Relaxed surfaces of HfNa2Te3 (C2/m)

Miller indices refer to the conventional cell with roughly a = 7.3 Å, b = 12.7 Å, c = 7.8 Å, beta = 108.4°. A slab's termination, or an adsorbate's site, needn't be the most stable one. Unless it was free, the lattice is the bulk crystal's, which may come from another functional.

A (131) slab with H2O added as an adsorbate (H2Hf6Na12OTe18), relaxed in r2SCAN+rVV10 with the first 24 atoms held:
39
Lattice="9.8368 0 0 4.2456 11.5753 0 0 0 21.5363" pbc="T T F"
Te 4.977 1.436 6.027
Te 9.652 3.464 5.997
Te 11.309 8.744 5.982
Na 7.956 0.321 6.249
Na 6.391 4.126 6.343
Na 4.508 8.074 6.32
Te 3.202 5.09 6.366
Na 8.45 10.009 6.383
Hf 2.427 2.341 6.635
Hf 10.4 6.222 6.604
Te 7.574 6.956 6.626
Te 5.457 11.268 6.606
Te 2.468 2.185 9.349
Te 10.264 6.331 9.327
Na 5.491 1.378 9.409
Te 4.808 8.279 9.445
Na 9.377 3.343 9.518
Hf 7.489 7.211 9.545
Na 11.5 9.131 9.518
Hf 5.675 11.051 9.491
Na 3.428 5.309 9.627
Te 8.356 9.983 9.592
Te 8.491 0.355 9.709
Te 6.45 4.502 9.687
Hf 6.492 4.356 12.392
Te 7.684 7.009 12.437
Te 5.618 11.284 12.405
Hf 8.386 0.392 12.512
Na 2.552 2.547 12.633
Na 4.705 8.229 12.623
Te 5.737 1.598 12.673
Na 10.768 6.277 12.689
Na 8.643 10.187 12.681
Te 9.138 3.28 12.94
Te 3.94 5.236 13.034
Te 11.642 9.415 12.959
O 8.52 0.531 14.796
H 8.398 1.454 15.071
H 12.096 11.552 15.217

A (131) slab with H2O added as an adsorbate (H2Hf6Na12OTe18), relaxed in r2SCAN+rVV10 with the first 24 atoms held:
39
Lattice="9.8368 0 0 4.2456 11.5753 0 0 0 21.5363" pbc="T T F"
Te 4.977 1.436 6.027
Te 9.652 3.464 5.997
Te 11.309 8.744 5.982
Na 7.956 0.321 6.249
Na 6.391 4.126 6.343
Na 4.508 8.074 6.32
Te 3.202 5.09 6.366
Na 8.45 10.009 6.383
Hf 2.427 2.341 6.635
Hf 10.4 6.222 6.604
Te 7.574 6.956 6.626
Te 5.457 11.268 6.606
Te 2.468 2.185 9.349
Te 10.264 6.331 9.327
Na 5.491 1.378 9.409
Te 4.808 8.279 9.445
Na 9.377 3.343 9.518
Hf 7.489 7.211 9.545
Na 11.5 9.131 9.518
Hf 5.675 11.051 9.491
Na 3.428 5.309 9.627
Te 8.356 9.983 9.592
Te 8.491 0.355 9.709
Te 6.45 4.502 9.687
Hf 8.356 0.459 12.433
Hf 6.513 4.335 12.403
Te 7.71 6.986 12.424
Te 5.598 11.309 12.408
Te 5.716 1.59 12.637
Na 2.538 2.569 12.627
Na 4.723 8.248 12.655
Na 8.665 10.176 12.725
Na 10.796 6.511 12.97
Te 9.105 3.193 13.086
Te 3.977 5.234 13.064
Te 11.709 9.536 13.098
H 10.266 4.882 15.103
O 10.776 5.704 15.126
H 11.684 5.426 15.302
